Computed properties of BaCaSnAs2 (Cmc21)

BaCaSnAs2 was built from BaCaCdAs2 (Cmc21; itself a constructed crystal) by replacing Cd by Sn.

Method
We optimised the atoms and lattice with plane-wave HSE06 in VASP, keeping the symmetry. We then ran LAK (VASP) on the result. For comparison we relaxed it with r2SCAN (VASP) and the machine-learned potential PET-MAD-S 1.6.

Computing times, on virtual CPUs of a shared Intel Xeon server
Method | k-points | One run
HSE06 (VASP) | 4×2×4 | 17 min on 16 CPUs
r2SCAN (VASP) | 6×4×6 | 3.4 min on 8 CPUs
LAK (VASP) | 6×4×6 | 16 min on 2 CPUs
HSEsol (VASP) | 3×2×3 | 2.7 min on 16 CPUs
PET-MAD-S 1.6 | n/a | under 1 s on 1 CPU
One run is the wall time to compute the 10-atom cell from scratch, at fixed geometry with those k-points, plus any analysis of its bands, orbitals and charges, which differs between methods. Semilocal runs correct the energies, forces and stresses of HSE06 (VASP) for a coarse k-mesh, and a single run's time leaves them out.

The cell's proportions changed by 22% as it relaxed. The HSE06 k-mesh is coarse, which can put its gap about 0.05 eV off.

Structure
Orthorhombic, Cmc21 (No. 36), with a = 4.121 Å, b = 17.895 Å, c = 8.248 Å
Ca 4a (0, 0.0239, 0.663)
As 4a (0, 0.1786, 0.552), 4a (0, 0.4731, 0.430)
Sn 4a (0, 0.6219, 0.365)
Ba 4a (0, 0.1783, 0.986)

Properties
Property | Method and value
Band gap (eV) | HSE06 gives 1.00, r2SCAN gives 0.75, LAK gives 0.91
Formation energy (eV/atom) | HSE06 gives −0.975, r2SCAN gives −1.040, PET-MAD-S 1.6 gives −1.038
Volume per atom (Å³) | HSE06 gives 30.41, r2SCAN gives 30.53, PET-MAD-S 1.6 gives 30.53
Bulk modulus (GPa) | PET-MAD-S 1.6 gives 38
Harmonic-mean electron mass (m_e) | r2SCAN gives 0.609
Harmonic-mean hole mass (m_e) | r2SCAN gives 0.32

In HSE06 the gap is indirect; the valence edge is mainly As p. PBEsol in the program GPAW disagrees on the band gap, giving 0.39 eV.

Stability
At 0 K, PET-MAD-S 1.6 finds no imaginary vibration in a supercell of 80 atoms.